Relaxed structures from a DFT study of Mn on Ga's site at the threading mixed (a+c) dislocation in GaN (P63mc)

They can include metastable forms and reference structures, such as a clean host or a free molecule. Learned potentials proposed many of the starting structures, and made any amorphous part.

The defect in the dipole's cell (Ga335MnN336, charge -1, net moment 5 μB), relaxed in r2SCAN:
672
Lattice="19.2073 -19.3712 2.4399 18.9034 19.3712 -3.2153 0 0 10.3674" pbc="T T T"
N 16.964 11.984 -1.865
N 21.712 9.216 -1.774
N 20.175 11.987 -1.756
N 23.34 11.997 -1.791
N 15.546 14.828 -1.818
N 18.748 14.776 -1.652
Ga 13.677 10.184 -1.564
N 21.932 14.766 -1.633
Ga 28.044 7.447 -1.502
Ga 26.451 10.163 -1.369
N 20.639 17.541 -1.427
N 17.464 17.582 -1.432
Ga 16.896 10.123 -1.277
Ga 15.352 12.98 -1.322
Ga 24.914 7.426 -1.199
Ga 23.3 10.161 -1.178
Ga 24.939 12.917 -1.183
Ga 26.621 4.716 -1.124
Ga 18.548 7.353 -1.141
Ga 21.758 7.391 -1.084
Ga 20.115 10.138 -1.148
Ga 18.573 12.908 -1.13
Ga 21.775 12.911 -1.088
Ga 17.137 15.697 -1.01
Ga 20.336 4.615 -0.912
Ga 23.511 4.649 -0.937
Ga 20.363 15.675 -0.936
Ga 28.59 2.084 -0.795
Ga 25.457 1.913 -0.696
Ga 19.083 18.452 -0.708
Ga 35.334 0.971 -0.613
Ga 32.199 1.258 -0.612
Ga 19.14 1.826 -0.623
Ga 22.3 1.867 -0.633
Ga 30.314 -0.525 -0.49
N 32.566 4.781 -0.362
Ga 24.215 -0.888 -0.328
Ga 27.354 -0.809 -0.347
N 7.081 4.642 -0.281
Ga 12.85 0.541 -0.126
Ga 34.168 3.781 -0.107
N 10.354 4.577 -0.114
N 8.862 7.398 -0.067
Ga 26.187 -3.635 0.007
Ga 9.883 0.842 0.031
Ga 6.733 0.913 0.04
Ga 3.569 0.921 0.054
N 10.525 10.212 0.088
Ga 29.426 -3.568 0.193
N 12.12 7.326 0.215
Ga 16.79 -3.798 0.319
Ga 5.445 3.697 0.264
Ga 8.655 3.667 0.33
N 29.566 4.788 0.277
N 13.718 4.41 0.404
N 27.985 7.467 0.437
N 13.727 10.18 0.411
Ga 7.211 6.472 0.451
Ga 11.927 3.58 0.557
Ga 10.429 6.418 0.636
N 15.33 7.285 0.588
N 26.409 10.183 0.576
Ga 31.249 -6.267 0.691
N 12.203 -4.771 0.729
Ga 31.198 4.043 0.732
N 24.893 7.42 0.747
N 16.921 10.124 0.69
N 15.388 12.978 0.653
Ga 15.397 -6.587 0.837
N 26.595 4.692 0.818
N 18.566 7.332 0.822
N 20.118 10.137 0.809
N 23.28 10.168 0.773
N 18.581 12.921 0.832
N 24.898 12.947 0.766
N 10.643 -7.436 0.888
N 17.128 4.506 0.927
Ga 29.611 6.594 0.89
N 21.76 7.377 0.87
Ga 12.084 9.214 0.857
N 21.755 12.93 0.867
N 33.514 -1.575 1.041
N 20.362 4.583 1.048
N 23.522 4.625 1.014
Ga 13.674 6.295 1.015
N 17.165 15.739 0.963
N 20.341 15.71 1.022
Ga 13.844 -9.27 1.078
Ga 28.02 9.27 1.064
Ga 13.714 12.058 1.057
N 7.552 -7.386 1.238
Ga 13.845 -4.062 1.19
Mn 32.964 -3.565 1.191
N 28.638 2.01 1.156
Ga 15.279 9.18 1.184
N 19.055 18.501 1.247
Ga 12.276 -6.584 1.338
N 9.227 -4.665 1.269
N 35.366 1.057 1.344
N 32.212 1.392 1.32
N 19.166 1.781 1.336
N 22.329 1.836 1.325
N 25.488 1.879 1.262
Ga 26.504 6.533 1.317
Ga 24.879 9.251 1.343
Ga 16.937 11.991 1.348
N 30.3 -0.521 1.436
N 16.01 1.638 1.353
Ga 28.199 3.837 1.41
Ga 16.952 6.404 1.403
Ga 18.51 9.204 1.403
Ga 23.341 11.994 1.442
Ga 15.481 14.826 1.404
Ga 10.692 -9.241 1.504
N 6.164 -4.606 1.497
Ga 20.189 6.453 1.549
Ga 23.371 6.482 1.521
Ga 21.716 9.228 1.456
Ga 20.158 11.982 1.469
N 11.203 -1.985 1.565
N 24.236 -0.922 1.627
N 27.362 -0.84 1.601
Ga 15.606 3.512 1.587
Ga 21.909 14.75 1.596
Ga 18.715 14.753 1.563
N 8.061 -1.849 1.685
N 14.762 -1.365 1.705
N 17.901 -1.057 1.724
N 21.077 -0.964 1.66
Ga 18.81 3.655 1.744
Ga 25.138 3.736 1.682
Ga 9.164 -6.504 1.782
N 4.901 -1.83 1.762
Ga 35.143 -0.84 1.758
N 12.833 0.57 1.804
Ga 21.998 3.7 1.769
N 34.143 3.88 1.828
Ga 17.436 17.542 1.787
Ga 20.607 17.516 1.8
Ga 10.831 -3.823 1.852
N 23.019 -3.71 1.938
Ga 32.127 -0.573 1.891
N 19.867 -3.749 2.02
N 26.211 -3.671 1.967
N 3.598 0.946 2.009
N 6.76 0.941 1.995
N 9.898 0.883 1.983
Ga 23.968 0.952 2.042
Ga 27.149 1.037 1.983
Ga 30.342 1.448 2.024
N 23.071 -14.723 2.125
Ga 7.768 -3.708 2.136
N 29.432 -3.525 2.118
Ga 17.67 0.831 2.104
Ga 20.805 0.912 2.077
Ga 33.844 2.023 2.134
N 19.902 -14.718 2.197
N 21.619 -6.487 2.187
N 24.811 -6.459 2.161
Ga 14.654 0.578 2.25
N 5.471 3.721 2.222
N 21.63 -11.979 2.272
N 24.828 -11.968 2.25
N 23.267 -9.225 2.258
N 26.486 -9.197 2.312
N 28.054 -6.396 2.303
N 16.768 -3.882 2.256
Ga 4.633 -3.689 2.256
Ga 29.041 -1.663 2.333
N 8.686 3.7 2.293
N 16.783 -14.654 2.394
N 18.475 -11.967 2.439
N 20.092 -9.246 2.362
N 18.472 -6.537 2.375
Ga 19.554 -1.882 2.439
Ga 22.715 -1.838 2.379
Ga 25.88 -1.789 2.366
Ga 12.878 -1.398 2.407
Ga 9.706 -1.002 2.386
N 7.232 6.488 2.411
Ga 19.607 -18.45 2.532
Ga 16.391 -2.035 2.534
Ga 3.348 -0.922 2.491
Ga 6.522 -0.929 2.452
N 11.959 3.597 2.514
N 16.936 -9.255 2.625
N 31.068 3.784 2.555
N 10.464 6.432 2.602
Ga 21.476 -15.683 2.728
N 31.359 -6.285 2.687
Ga 21.486 -4.621 2.686
Ga 24.657 -4.582 2.656
Ga 11.563 1.702 2.714
Ga 2.045 1.848 2.737
Ga 8.386 1.82 2.725
Ga 5.213 1.852 2.712
Ga 18.337 -15.677 2.846
N 15.334 -11.935 2.763
Ga 23.237 -7.37 2.839
N 15.339 -6.559 2.776
Ga 27.917 -4.484 2.765
N 29.543 6.546 2.829
N 12.119 9.199 2.83
Ga 20.063 -12.919 2.946
Ga 23.224 -12.906 2.853
Ga 21.697 -10.152 2.939
Ga 24.876 -10.123 2.907
Ga 26.445 -7.322 2.886
Ga 18.386 -4.683 2.859
Ga 7.1 4.616 2.941
Ga 32.675 4.695 2.886
Ga 28.087 -10.106 3.027
N 13.786 -9.239 3.018
Ga 20.088 -7.409 2.951
N 13.727 -3.78 3.007
N 13.736 6.3 2.993
N 27.969 9.246 3.005
N 13.729 12.064 3.031
Ga 18.552 -10.163 3.123
Ga 29.686 -7.255 3.12
Ga 10.36 4.536 3.098
Ga 8.85 7.382 3.148
Ga 16.938 -12.886 3.187
N 12.204 -11.895 3.209
Ga 16.968 -7.44 3.239
N 15.311 9.172 3.157
N 12.214 -6.527 3.278
Ga 15.317 -4.721 3.332
N 33.188 -3.475 3.288
N 28.096 3.748 3.349
N 26.447 6.49 3.261
N 24.852 9.234 3.29
Ga 10.488 10.196 3.297
N 16.965 11.994 3.315
N 10.637 -9.207 3.445
Ga 31.512 -4.45 3.409
N 16.98 6.381 3.369
Ga 12.081 7.305 3.424
N 18.528 9.195 3.365
N 21.712 9.216 3.409
N 20.175 11.986 3.428
N 23.341 11.997 3.393
N 15.517 14.842 3.389
Ga 15.413 -10.145 3.455
N 15.54 3.522 3.525
Ga 29.699 4.75 3.522
N 20.181 6.428 3.506
N 23.337 6.449 3.472
N 18.746 14.771 3.527
Ga 13.829 -12.81 3.607
N 25.069 3.682 3.629
Ga 13.76 4.425 3.641
Ga 13.682 10.172 3.625
N 21.931 14.764 3.551
Ga 13.839 -7.446 3.675
N 9.106 -6.463 3.726
N 35.124 -0.795 3.715
N 18.768 3.623 3.703
N 21.946 3.657 3.723
Ga 28.042 7.45 3.681
N 17.464 17.579 3.749
N 10.737 -3.739 3.787
N 32.095 -0.552 3.829
Ga 15.297 7.297 3.8
Ga 26.451 10.164 3.815
N 20.638 17.54 3.757
Ga 12.266 -10.11 3.876
N 27.083 0.977 3.944
Ga 16.897 10.124 3.907
Ga 15.35 12.954 3.868
Ga 12.351 -4.728 3.975
N 20.751 0.862 4.031
N 23.904 0.898 3.998
N 30.286 1.357 3.965
Ga 18.548 7.354 4.043
Ga 24.913 7.426 3.985
Ga 20.116 10.137 4.036
Ga 23.3 10.161 4.006
Ga 24.939 12.917 4.001
Ga 10.708 -7.418 4.132
N 7.705 -3.659 4.082
N 17.621 0.79 4.054
N 33.844 2.102 4.085
Ga 17.085 4.559 4.14
Ga 26.62 4.717 4.06
Ga 21.758 7.391 4.099
Ga 18.577 12.905 4.058
Ga 21.776 12.91 4.097
N 4.588 -3.651 4.207
Ga 33.477 -1.73 4.228
N 14.618 0.55 4.183
Ga 23.511 4.648 4.247
Ga 17.173 15.704 4.193
Ga 20.366 15.675 4.25
N 22.663 -1.89 4.333
N 25.831 -1.845 4.322
N 28.978 -1.756 4.298
N 12.825 -1.325 4.342
N 9.649 -0.951 4.346
Ga 20.336 4.615 4.271
N 19.503 -1.937 4.393
N 3.305 -0.879 4.446
N 6.468 -0.882 4.408
Ga 28.591 2.088 4.39
N 19.635 -18.414 4.488
Ga 7.577 -7.387 4.479
Ga 9.256 -4.691 4.513
N 16.389 -2.112 4.485
Ga 25.46 1.912 4.488
Ga 19.086 18.453 4.477
N 21.437 -4.662 4.638
N 24.631 -4.619 4.616
Ga 35.339 0.978 4.564
Ga 32.205 1.266 4.574
Ga 15.987 1.715 4.575
Ga 19.141 1.826 4.56
Ga 22.302 1.867 4.551
N 21.497 -15.657 4.682
Ga 6.156 -4.622 4.733
N 27.906 -4.55 4.74
Ga 30.325 -0.518 4.689
N 11.501 1.784 4.672
N 2.002 1.892 4.691
N 5.172 1.892 4.668
N 8.348 1.867 4.682
N 18.348 -15.632 4.795
N 23.233 -12.89 4.808
N 23.214 -7.386 4.793
N 18.31 -4.739 4.804
Ga 11.151 -2.072 4.798
Ga 27.366 -0.812 4.837
N 32.571 4.79 4.824
N 20.058 -12.897 4.896
N 21.682 -10.149 4.889
N 24.878 -10.122 4.865
N 20.043 -7.428 4.899
N 26.442 -7.344 4.85
Ga 8.029 -1.883 4.911
Ga 14.735 -1.282 4.943
Ga 17.883 -0.994 4.945
Ga 21.059 -0.925 4.887
Ga 24.221 -0.889 4.855
N 7.08 4.641 4.902
N 28.106 -10.114 4.993
Ga 4.87 -1.852 4.99
N 16.912 -12.856 5.128
N 18.518 -10.159 5.068
N 29.711 -7.296 5.092
Ga 12.851 0.54 5.058
Ga 34.171 3.786 5.077
N 10.354 4.576 5.069
N 8.86 7.394 5.115
N 16.9 -7.468 5.182
Ga 23.007 -3.676 5.165
Ga 26.209 -3.633 5.188
Ga 9.883 0.842 5.215
Ga 3.57 0.921 5.237
Ga 6.734 0.913 5.224
Ga 18.096 -17.497 5.252
N 15.201 -4.811 5.27
N 31.3 -4.414 5.315
Ga 19.859 -3.709 5.252
N 10.519 10.199 5.269
Ga 19.956 -14.753 5.432
Ga 23.106 -14.75 5.354
N 15.359 -10.155 5.396
Ga 21.623 -6.46 5.418
Ga 24.799 -6.43 5.387
Ga 29.485 -3.561 5.389
Ga 5.445 3.696 5.447
N 12.119 7.323 5.399
N 13.766 -12.832 5.546
Ga 21.662 -11.989 5.505
Ga 24.839 -11.976 5.476
Ga 23.276 -9.213 5.488
Ga 26.474 -9.189 5.533
Ga 28.022 -6.377 5.521
Ga 16.792 -3.797 5.503
Ga 8.655 3.666 5.514
N 29.556 4.798 5.46
Ga 16.86 -14.705 5.635
Ga 20.12 -9.237 5.598
N 13.766 -7.478 5.616
Ga 18.496 -6.508 5.615
N 13.719 4.409 5.588
Ga 7.21 6.47 5.635
N 27.982 7.471 5.621
N 13.723 10.178 5.598
Ga 18.528 -11.985 5.677
Ga 11.927 3.579 5.74
N 12.203 -10.133 5.816
Ga 10.428 6.416 5.819
N 15.329 7.284 5.772
N 26.407 10.184 5.76
N 15.379 12.964 5.83
Ga 16.986 -9.265 5.866
Ga 31.275 -6.307 5.896
N 12.203 -4.771 5.913
Ga 31.193 4.071 5.907
N 24.892 7.42 5.931
N 16.92 10.123 5.872
N 24.897 12.947 5.95
Ga 15.403 -11.969 6.003
Ga 15.398 -6.586 6.021
N 26.595 4.691 6.002
N 18.566 7.332 6.006
Ga 12.082 9.21 6.042
N 20.117 10.137 5.993
N 23.28 10.169 5.957
N 18.576 12.921 6.018
N 10.643 -7.435 6.071
N 17.128 4.506 6.111
Ga 29.608 6.602 6.076
N 21.76 7.377 6.054
N 21.753 12.931 6.05
N 17.149 15.738 6.145
N 33.496 -1.642 6.2
N 20.362 4.583 6.231
N 23.523 4.624 6.198
Ga 13.674 6.294 6.199
Ga 28.019 9.273 6.249
Ga 13.694 12.064 6.248
N 20.334 15.708 6.205
Ga 13.844 -9.269 6.261
N 28.643 2.007 6.341
N 7.552 -7.386 6.422
Ga 13.846 -4.062 6.373
N 25.492 1.876 6.447
Ga 15.276 9.181 6.369
N 19.05 18.499 6.431
Ga 12.272 -11.932 6.452
Ga 12.276 -6.584 6.522
N 9.227 -4.665 6.453
Ga 33.181 -3.524 6.458
N 35.36 1.036 6.524
N 32.232 1.345 6.515
N 16.01 1.638 6.537
N 19.167 1.781 6.52
N 22.331 1.835 6.508
Ga 26.503 6.533 6.501
Ga 24.879 9.251 6.527
Ga 16.931 11.987 6.538
N 30.302 -0.538 6.617
Ga 28.198 3.835 6.596
Ga 16.951 6.404 6.587
Ga 18.509 9.203 6.588
Ga 21.716 9.229 6.64
Ga 23.339 11.995 6.626
Ga 15.462 14.801 6.613
Ga 10.692 -9.24 6.687
N 6.164 -4.606 6.681
N 11.203 -1.985 6.748
Ga 20.189 6.453 6.732
Ga 23.371 6.481 6.704
Ga 20.155 11.982 6.655
N 21.079 -0.964 6.844
N 24.24 -0.923 6.81
N 27.371 -0.852 6.787
Ga 15.605 3.512 6.771
Ga 18.704 14.753 6.757
Ga 21.905 14.75 6.781
N 4.901 -1.83 6.945
N 8.061 -1.849 6.868
N 14.763 -1.365 6.889
N 17.902 -1.057 6.907
Ga 35.148 -0.852 6.942
Ga 18.81 3.655 6.928
Ga 25.138 3.734 6.866
Ga 9.164 -6.504 6.966
Ga 10.831 -3.823 7.035
N 12.833 0.57 6.988
Ga 21.998 3.7 6.952
N 34.144 3.869 7.012
Ga 17.432 17.539 6.979
Ga 20.604 17.516 6.984
N 23.024 -3.71 7.121
N 26.227 -3.673 7.148
Ga 32.122 -0.59 7.081
N 18.052 -17.447 7.207
N 19.87 -3.749 7.203
N 3.597 0.945 7.193
N 6.759 0.941 7.179
N 9.898 0.883 7.167
Ga 23.97 0.951 7.226
Ga 27.153 1.031 7.166
Ga 30.35 1.446 7.206
N 23.072 -14.723 7.309
N 24.812 -6.46 7.345
Ga 7.768 -3.708 7.32
N 29.49 -3.564 7.338
Ga 17.67 0.831 7.288
Ga 20.806 0.912 7.261
Ga 33.848 2.013 7.321
N 19.904 -14.716 7.381
N 24.827 -11.969 7.434
N 23.267 -9.224 7.442
N 21.62 -6.486 7.37
N 16.769 -3.881 7.44
Ga 4.633 -3.69 7.44
Ga 14.654 0.579 7.434
N 5.47 3.72 7.406
N 21.631 -11.978 7.456
N 20.093 -9.245 7.545
N 26.484 -9.2 7.495
N 28.052 -6.407 7.485
Ga 29.048 -1.672 7.525
N 8.686 3.7 7.476
N 16.786 -14.651 7.579
N 18.476 -11.965 7.622
N 18.472 -6.536 7.558
Ga 19.555 -1.882 7.622
Ga 22.716 -1.838 7.562
Ga 25.881 -1.791 7.55
Ga 12.879 -1.398 7.59
Ga 9.706 -1.002 7.57
Ga 6.522 -0.929 7.636
N 7.231 6.487 7.595
Ga 19.61 -18.449 7.714
Ga 16.391 -2.034 7.718
Ga 3.349 -0.922 7.675
N 11.959 3.597 7.698
N 31.07 3.769 7.723
N 16.937 -9.254 7.808
Ga 24.662 -4.583 7.839
N 10.464 6.431 7.786
Ga 21.477 -15.683 7.912
N 15.336 -11.932 7.946
N 31.336 -6.322 7.857
Ga 21.489 -4.621 7.87
Ga 11.563 1.702 7.898
Ga 2.045 1.848 7.921
Ga 8.386 1.819 7.909
Ga 5.213 1.851 7.896
Ga 18.339 -15.674 8.03
Ga 23.224 -12.907 8.037
Ga 23.237 -7.37 8.023
N 15.339 -6.559 7.96
Ga 18.387 -4.682 8.043
Ga 27.911 -4.499 7.951
N 29.546 6.54 8.014
N 12.116 9.199 8.014
Ga 20.064 -12.917 8.13
Ga 21.697 -10.152 8.122
Ga 24.874 -10.124 8.091
Ga 20.088 -7.409 8.135
Ga 26.441 -7.326 8.071
Ga 7.099 4.615 8.124
Ga 32.675 4.685 8.068
Ga 28.083 -10.113 8.212
N 13.787 -9.238 8.202
N 13.727 -3.779 8.191
N 13.735 6.3 8.177
N 27.97 9.244 8.19
N 13.71 12.079 8.22
Ga 18.553 -10.161 8.307
Ga 29.676 -7.278 8.309
Ga 10.36 4.535 8.282
Ga 8.849 7.381 8.332
N 15.307 9.175 8.341
Ga 16.939 -12.884 8.371
N 12.204 -11.893 8.393
Ga 16.968 -7.439 8.423
N 33.11 -3.549 8.4
N 26.447 6.49 8.445
N 12.214 -6.527 8.461
Ga 15.318 -4.721 8.516
Ga 31.318 -4.437 8.486
N 28.098 3.746 8.533
N 18.528 9.193 8.549
N 24.852 9.234 8.474
Ga 10.483 10.195 8.483
Ga 15.414 -10.142 8.639
N 10.636 -9.206 8.629
N 16.978 6.382 8.553
Ga 12.08 7.307 8.608
N 15.54 3.522 8.708
Ga 29.705 4.741 8.707
N 20.181 6.427 8.69
N 23.337 6.45 8.655
Ga 13.832 -12.802 8.792
N 25.069 3.682 8.813
Ga 13.76 4.425 8.825
Ga 13.839 -7.445 8.859
N 9.106 -6.462 8.909
N 35.11 -0.813 8.892
N 18.767 3.623 8.886
N 21.946 3.657 8.906
N 10.737 -3.739 8.971
N 32.086 -0.575 9.015
Ga 15.295 7.299 8.982
Ga 12.265 -10.108 9.06
N 27.078 0.977 9.125
N 30.283 1.347 9.142
Ga 12.351 -4.727 9.158
N 17.619 0.79 9.238
N 20.749 0.862 9.214
N 23.901 0.898 9.181
Ga 10.708 -7.417 9.316
N 7.704 -3.659 9.266
N 33.841 2.091 9.268
Ga 17.083 4.56 9.324
N 4.585 -3.651 9.391
N 14.617 0.55 9.367
N 22.657 -1.89 9.516
N 25.82 -1.846 9.505
N 28.96 -1.754 9.475
Ga 33.47 -1.728 9.468
N 12.825 -1.325 9.526
N 9.649 -0.951 9.53
N 19.5 -1.937 9.577
N 3.303 -0.879 9.629
N 6.467 -0.882 9.592
N 19.634 -18.416 9.67
Ga 7.576 -7.386 9.663
Ga 9.255 -4.691 9.696
N 16.387 -2.113 9.668
N 21.431 -4.663 9.821
N 24.615 -4.621 9.797
Ga 15.986 1.716 9.758
N 21.496 -15.658 9.865
Ga 6.154 -4.622 9.917
N 27.855 -4.558 9.91
N 11.501 1.784 9.856
N 2.001 1.891 9.875
N 5.171 1.893 9.851
N 8.347 1.867 9.865
N 18.346 -15.639 9.979
N 23.232 -12.891 9.991
N 24.876 -10.124 10.048
N 23.21 -7.388 9.977
N 26.433 -7.349 10.034
N 18.308 -4.74 9.987
Ga 11.15 -2.071 9.982
N 20.056 -12.9 10.08
N 21.68 -10.151 10.073
N 20.04 -7.429 10.082
Ga 8.028 -1.882 10.095
Ga 14.734 -1.282 10.126
Ga 17.882 -0.994 10.129
Ga 21.055 -0.924 10.071
N 28.102 -10.119 10.177
Ga 4.869 -1.852 10.174
N 16.911 -12.859 10.312
N 18.516 -10.16 10.252
N 29.692 -7.309 10.28
Ga 22.998 -3.677 10.349
Ga 18.093 -17.505 10.435
N 16.899 -7.469 10.365
N 31.157 -4.438 10.381
Ga 19.856 -3.709 10.436
Ga 23.105 -14.751 10.538
N 15.2 -4.812 10.453
Ga 19.953 -14.755 10.615
N 15.358 -10.158 10.58
Ga 21.62 -6.461 10.602
Ga 24.794 -6.431 10.571
N 13.766 -12.839 10.731
Ga 21.66 -11.99 10.689
Ga 24.837 -11.977 10.66
Ga 23.274 -9.215 10.671
Ga 26.471 -9.192 10.717
Ga 28.011 -6.377 10.703
Ga 16.858 -14.708 10.819
Ga 20.119 -9.238 10.782
N 13.765 -7.479 10.799
Ga 18.494 -6.509 10.799
Ga 18.527 -11.987 10.861
N 12.203 -10.136 11
Ga 16.985 -9.266 11.05
Ga 15.402 -11.972 11.188
Ga 12.273 -11.934 11.636
N 18.047 -17.454 12.389
